Relaxed structures: Im-3m Na(110) on I4/mcm Ta5Si3(101)

9 cells of Na(110) on 2 of Ta5Si3(101), with [1-12] along [010]; the film is strained by +2.7% and −3.0% in the plane and +0.7% along its normal. The learned potential PET-MAD placed the film on the substrate, for up to three pairs of terminations. DFT then relaxed up to 6 Å on each side of the interface, with the rest of the substrate held and the rest of the film rigid, and the same atoms of each slab alone.

The interface (Na36Si36Ta60), relaxed in r2SCAN+rVV10:
132
Lattice="-6.6064 7.4201 0 -8.334 -7.4201 0 0 0 38.4" pbc="T T F"
Ta -8.745 -3.987 7.569
Ta -7.881 3.433 7.569
Si -11.171 -3.259 7.829
Si -3.7 -3.259 7.829
Si -11.826 0.545 7.793
Si -4.356 0.545 7.793
Ta -7.811 -6.697 7.852
Ta -6.947 0.723 7.852
Ta -9.685 -1.087 8.04
Ta -2.214 -1.087 8.04
Si -7.214 -2.003 8.124
Si -6.35 5.417 8.124
Ta -6.053 -4.403 8.319
Ta -5.189 3.018 8.319
Ta -9.709 1.71 8.811
Ta -2.239 1.71 8.811
Ta -12.427 -1.539 9.369
Ta -4.957 -1.539 9.369
Si -8.2 -5.155 9.918
Si -7.336 2.266 9.918
Ta -9.553 -2.902 10.101
Ta -7.738 -0.287 10.147
Ta -8.69 4.518 10.101
Ta -6.874 7.133 10.147
Si -11.041 3.437 10.269
Si -3.571 3.437 10.269
Ta -12.441 1.174 10.445
Ta -4.97 1.174 10.445
Si -10.361 -0.424 10.648
Si -2.891 -0.424 10.648
Ta -6.822 -3.177 11.013
Ta -5.958 4.243 11.013
Ta -9.532 1.86 11.738
Ta -2.062 1.86 11.738
Si -13.473 -0.894 12.08
Si -6.003 -0.894 12.08
Ta -11.392 -2.493 12.355
Ta -3.922 -2.493 12.355
Si -5.311 -4.728 12.491
Ta -8.614 -1.018 12.491
Ta -1.144 -1.018 12.491
Si -4.447 2.692 12.491
Ta -7.692 -5.849 12.627
Ta -6.828 1.571 12.627
Si -9.046 -3.603 12.873
Si -8.182 3.818 12.873
Ta -11.392 0.234 13.282
Ta -3.922 0.234 13.282
Ta -6.699 -3.039 13.961
Ta -5.835 4.381 13.961
Si -9.046 0.797 14.37
Si -1.576 0.797 14.37
Ta -10.4 3.043 14.616
Ta -2.93 3.043 14.616
Ta -9.5 -1.804 14.765
Ta -2.032 -1.802 14.766
Si -12.784 1.913 14.755
Si -5.311 1.911 14.752
Ta -14.159 -0.328 14.878
Ta -6.687 -0.328 14.873
Si -12.096 -1.923 15.172
Si -4.628 -1.926 15.177
Ta -8.559 -4.669 15.522
Ta -7.694 2.754 15.511
Ta -11.282 0.365 16.243
Ta -3.809 0.361 16.242
Si -7.731 -2.39 16.606
Si -6.868 5.027 16.602
Ta -5.646 -4.006 16.85
Ta -4.773 3.411 16.837
Si -7.057 -6.253 16.995
Si -6.192 1.168 16.987
Ta -10.361 -2.563 17.101
Ta -2.891 -2.549 17.106
Ta -8.53 0.069 17.135
Ta -1.057 0.059 17.153
Si -9.886 2.323 17.337
Si -2.408 2.304 17.351
Ta -13.129 -1.265 17.852
Ta -5.659 -1.256 17.867
Ta -8.39 -4.541 18.446
Ta -7.531 2.887 18.417
Si -10.817 -0.745 18.907
Si -3.35 -0.76 18.955
Ta -12.078 1.617 18.987
Ta -4.598 1.599 18.974
Ta -8.447 -1.707 19.243
Ta -7.574 5.684 19.268
Si -7.829 -6.971 19.419
Ta -11.142 -3.555 19.419
Si -6.981 0.48 19.405
Ta -10.295 3.88 19.421
Si -6.29 -3.307 19.498
Si -5.411 4.085 19.452
Ta -9.398 1.203 19.735
Ta -1.915 1.18 19.774
Na -12.769 -1.29 21.276
Na -5.828 -1.064 21.517
Na -7.314 2.952 21.623
Na -8.56 -3.825 21.703
Na -2.589 -1.425 22.086
Na -11.568 2.631 22.128
Na -9.78 -0.735 22.22
Na -3.833 2.428 22.167
Na -8.237 -6.861 22.419
Na -9.294 2.388 24.825
Na -6.542 4.975 24.802
Na -10.979 -3.206 24.923
Na -12.209 0.059 24.988
Na -7.132 -4.283 25.067
Na -4.359 -1.913 25.055
Na -8.052 -0.954 25.06
Na -1.728 0.772 25.117
Na -5.517 1.524 25.054
Na -9.017 -3.805 27.926
Na -6.239 -1.331 27.926
Na -10.293 -0.507 27.926
Na -14.348 0.317 27.926
Na -3.461 1.142 27.926
Na -7.515 1.966 27.926
Na -11.569 2.791 27.926
Na -4.737 4.44 27.926
Na -8.791 5.264 27.926
Na -6.99 -4.213 30.901
Na -11.044 -3.389 30.901
Na -4.212 -1.74 30.901
Na -8.266 -0.915 30.901
Na -12.32 -0.091 30.901
Na -1.434 0.734 30.901
Na -5.488 1.558 30.901
Na -9.542 2.383 30.901
Na -6.764 4.856 30.901

The strained slab of Im-3m Na(110) alone (Na36), relaxed in r2SCAN+rVV10:
36
Lattice="-6.6064 7.4201 0 -8.334 -7.4201 0 0 0 22.4" pbc="T T F"
Na -9.032 -3.816 6.792
Na -6.248 -1.344 6.782
Na -10.303 -0.524 6.778
Na -14.364 0.307 6.798
Na -3.479 1.144 6.79
Na -7.525 1.956 6.779
Na -11.581 2.771 6.791
Na -4.749 4.433 6.777
Na -8.807 5.26 6.797
Na -7.006 -4.223 9.704
Na -11.064 -3.395 9.697
Na -4.234 -1.744 9.706
Na -8.281 -0.92 9.691
Na -12.327 -0.098 9.698
Na -1.46 0.726 9.703
Na -5.508 1.563 9.699
Na -9.55 2.383 9.707
Na -6.765 4.85 9.698
Na -9.022 -3.818 12.649
Na -6.244 -1.345 12.649
Na -10.298 -0.52 12.649
Na -14.352 0.304 12.649
Na -3.466 1.129 12.649
Na -7.52 1.953 12.649
Na -11.574 2.777 12.649
Na -4.742 4.426 12.649
Na -8.796 5.251 12.649
Na -6.995 -4.226 15.623
Na -11.049 -3.402 15.623
Na -4.217 -1.753 15.623
Na -8.271 -0.929 15.623
Na -12.325 -0.104 15.623
Na -1.439 0.72 15.623
Na -5.493 1.545 15.623
Na -9.547 2.369 15.623
Na -6.769 4.843 15.623

The interface (Na36Si36Ta60), relaxed in r2SCAN+rVV10:
132
Lattice="-6.6064 7.4201 0 -8.334 -7.4201 0 0 0 38.4" pbc="T T F"
Ta -12.715 -1.639 7.329
Ta -5.244 -1.639 7.329
Ta -8.675 -4.041 7.958
Ta -7.812 3.379 7.958
Si -11.774 0.624 8.108
Si -4.304 0.624 8.108
Si -11.097 -3.339 8.197
Si -10.233 4.081 8.197
Ta -7.747 -6.791 8.32
Ta -6.883 0.63 8.32
Ta -9.776 -1.066 8.464
Ta -2.305 -1.066 8.464
Ta -6.019 -4.32 8.732
Ta -5.155 3.1 8.732
Si -7.349 -2.011 8.803
Si -6.486 5.409 8.803
Ta -9.675 1.712 9.273
Ta -2.204 1.712 9.273
Ta -12.419 -1.546 9.95
Ta -4.949 -1.546 9.95
Si -8.178 -5.134 10.354
Si -7.314 2.286 10.354
Ta -9.559 -2.883 10.555
Ta -8.695 4.537 10.555
Ta -7.731 -0.252 10.662
Si -11.04 3.429 10.725
Si -3.57 3.429 10.725
Ta -6.867 7.168 10.662
Ta -12.437 1.197 10.888
Ta -4.967 1.197 10.888
Si -10.341 -0.391 11.106
Si -2.871 -0.391 11.106
Ta -6.833 -3.173 11.509
Ta -5.969 4.247 11.509
Ta -9.526 1.877 12.208
Ta -2.056 1.877 12.208
Si -13.467 -0.888 12.579
Si -5.997 -0.888 12.579
Ta -11.392 -2.493 12.826
Ta -3.922 -2.493 12.826
Si -5.311 -4.728 12.962
Ta -8.614 -1.018 12.962
Ta -1.144 -1.018 12.962
Si -4.447 2.692 12.962
Ta -7.692 -5.849 13.098
Ta -6.828 1.571 13.098
Si -9.046 -3.603 13.345
Si -8.182 3.818 13.345
Ta -11.392 0.234 13.753
Ta -3.922 0.234 13.753
Ta -6.699 -3.039 14.433
Ta -5.835 4.381 14.433
Si -9.046 0.797 14.841
Si -1.576 0.797 14.841
Ta -10.404 3.044 15.086
Ta -2.933 3.043 15.086
Ta -9.487 -1.797 15.238
Ta -2.022 -1.796 15.24
Si -12.785 1.914 15.223
Si -5.314 1.913 15.222
Ta -14.165 -0.322 15.364
Ta -6.693 -0.322 15.363
Si -12.094 -1.922 15.622
Si -4.625 -1.924 15.63
Ta -8.56 -4.669 16.001
Ta -7.698 2.751 16
Ta -11.269 0.349 16.704
Ta -3.798 0.349 16.704
Si -7.714 -2.386 17.069
Si -6.854 5.034 17.062
Ta -5.646 -4.022 17.328
Ta -4.783 3.397 17.324
Si -7.058 -6.27 17.484
Ta -10.36 -2.577 17.526
Ta -2.894 -2.577 17.537
Si -6.189 1.148 17.484
Ta -8.559 0.039 17.642
Ta -1.094 0.038 17.642
Si -9.885 2.309 17.777
Si -2.411 2.313 17.776
Ta -13.082 -1.293 18.318
Ta -5.608 -1.293 18.329
Ta -8.412 -4.533 18.911
Ta -7.55 2.883 18.891
Si -10.705 -0.75 19.348
Si -3.225 -0.762 19.381
Ta -4.538 1.545 19.411
Ta -12.021 1.556 19.412
Ta -8.318 -1.877 19.69
Ta -7.435 5.523 19.688
Si -7.858 -6.975 19.804
Ta -11.043 -3.498 19.842
Si -7.006 0.445 19.819
Ta -10.185 3.899 19.86
Si -6.199 -3.395 19.966
Si -5.32 4.018 19.956
Na -1.89 0.925 21.313
Na -9.463 0.78 21.427
Na -5.32 -0.978 21.748
Na -12.837 -1.011 21.762
Na -6.984 2.597 22.014
Na -8.405 -3.968 22.172
Na -11.668 2.9 22.623
Na -3.918 3.034 22.669
Na -8.682 5.269 22.663
Na -7.954 -0.921 24.311
Na -1.119 0.754 25.064
Na -11.922 0.097 25.159
Na -9.048 2.385 25.233
Na -6.2 4.865 25.213
Na -10.594 -3.219 25.344
Na -5.236 1.386 25.314
Na -4.025 -1.828 25.375
Na -6.796 -4.098 25.521
Na -8.678 -3.788 28.183
Na -5.9 -1.314 28.183
Na -9.954 -0.49 28.183
Na -14.008 0.335 28.183
Na -3.122 1.159 28.183
Na -7.176 1.983 28.183
Na -11.23 2.808 28.183
Na -4.398 4.457 28.183
Na -8.452 5.281 28.183
Na -6.651 -4.196 31.158
Na -10.705 -3.372 31.158
Na -3.873 -1.723 31.158
Na -7.927 -0.898 31.158
Na -11.981 -0.074 31.158
Na -1.095 0.751 31.158
Na -5.149 1.575 31.158
Na -9.203 2.4 31.158
Na -6.425 4.873 31.158

The interface (Na36Si36Ta60), relaxed in r2SCAN+rVV10:
132
Lattice="-6.6064 7.4201 0 -8.334 -7.4201 0 0 0 38.4" pbc="T T F"
Si -11.831 0.615 7.612
Si -4.361 0.615 7.612
Ta -7.803 -6.829 7.724
Ta -6.939 0.591 7.724
Si -11.114 -3.287 7.766
Si -10.25 4.133 7.766
Ta -9.776 -1.012 7.856
Ta -2.306 -1.012 7.856
Ta -6.075 -4.385 8.128
Si -7.393 -2.093 8.121
Ta -5.211 3.035 8.128
Si -6.529 5.327 8.121
Ta -9.63 1.692 8.604
Ta -2.16 1.692 8.604
Ta -12.476 -1.502 9.153
Ta -5.005 -1.502 9.153
Si -8.184 -5.128 9.704
Si -7.32 2.292 9.704
Ta -9.519 -2.871 9.931
Ta -8.655 4.549 9.931
Ta -7.732 -0.253 10.001
Ta -6.868 7.168 10.001
Si -11.032 3.458 10.057
Si -3.562 3.458 10.057
Ta -12.426 1.206 10.252
Ta -4.955 1.206 10.252
Si -10.378 -0.43 10.451
Si -2.908 -0.43 10.451
Ta -6.818 -3.168 10.81
Ta -5.954 4.252 10.81
Ta -9.534 1.86 11.523
Ta -2.063 1.86 11.523
Si -13.464 -0.889 11.9
Si -5.994 -0.889 11.9
Ta -11.395 -2.489 12.168
Ta -3.925 -2.489 12.168
Si -5.306 -4.72 12.313
Ta -8.597 -1.02 12.293
Si -4.443 2.7 12.313
Ta -7.734 6.4 12.293
Ta -7.692 -5.849 12.431
Ta -6.828 1.571 12.431
Si -9.046 -3.603 12.678
Si -8.182 3.818 12.678
Ta -11.392 0.234 13.086
Ta -3.922 0.234 13.086
Ta -6.699 -3.039 13.765
Ta -5.835 4.381 13.765
Si -9.046 0.797 14.174
Si -1.576 0.797 14.174
Ta -10.4 3.043 14.421
Ta -2.93 3.043 14.421
Si -6.175 -5.497 14.556
Ta -9.478 -1.787 14.556
Ta -2.007 -1.787 14.556
Si -5.311 1.923 14.556
Ta -14.17 -0.313 14.693
Ta -6.699 -0.313 14.693
Si -12.077 -1.912 14.963
Si -4.605 -1.914 14.961
Ta -8.557 -4.68 15.323
Ta -7.695 2.748 15.316
Ta -11.262 0.381 16.025
Ta -3.79 0.383 16.017
Si -7.75 -2.41 16.433
Si -6.884 5.013 16.436
Ta -5.632 -4.007 16.631
Ta -4.769 3.416 16.625
Si -7.041 -6.232 16.81
Si -6.19 1.199 16.792
Ta -10.347 -2.566 16.894
Ta -8.528 0.073 16.934
Ta -1.051 0.072 16.946
Ta -9.482 4.851 16.894
Si -9.911 2.31 17.222
Si -2.432 2.31 17.206
Ta -13.132 -1.252 17.576
Ta -5.662 -1.246 17.551
Ta -8.41 -4.513 18.236
Ta -7.555 2.917 18.239
Si -10.759 -0.752 18.686
Si -3.284 -0.748 18.669
Ta -4.63 1.547 18.817
Ta -12.097 1.559 18.866
Ta -8.343 -1.686 19.099
Ta -7.484 5.728 19.108
Si -7.019 0.55 19.209
Si -7.865 -6.894 19.257
Ta -11.221 -3.475 19.278
Si -6.313 -3.356 19.321
Ta -10.343 3.965 19.302
Si -5.469 4.031 19.353
Ta -9.433 1.229 19.665
Ta -1.967 1.238 19.663
Ta -12.847 -1.178 20.231
Ta -5.407 -1.101 20.188
Na -8.205 -4.399 21.412
Na -7.714 3.489 21.572
Na -4.245 2.501 21.909
Na -10.115 -1.969 21.978
Na -2.867 -1.013 21.974
Na -5.235 -3.431 22.254
Na -14.838 -0.072 22.344
Na -7.457 0.097 22.291
Na -11.319 1.036 22.271
Na -12.391 -2.069 24.481
Na -4.959 -0.506 24.728
Na -2.105 2.088 24.666
Na -7.754 -2.844 24.905
Na -6.476 2.644 25.029
Na -9.359 0.21 25.141
Na -13.233 1.34 25.133
Na -10.211 3.563 25.07
Na -7.692 6.022 25.204
Na -8.638 -5.87 27.895
Na -5.86 -3.397 27.895
Na -9.914 -2.572 27.895
Na -3.082 -0.923 27.895
Na -7.136 -0.099 27.895
Na -11.191 0.726 27.895
Na -4.358 2.374 27.895
Na -8.412 3.199 27.895
Na -5.635 5.672 27.895
Na -7.887 -2.98 30.869
Na -11.941 -2.156 30.869
Na -5.109 -0.507 30.869
Na -9.163 0.317 30.869
Na -13.217 1.142 30.869
Na -2.331 1.966 30.869
Na -6.385 2.791 30.869
Na -10.439 3.615 30.869
Na -7.661 6.089 30.869
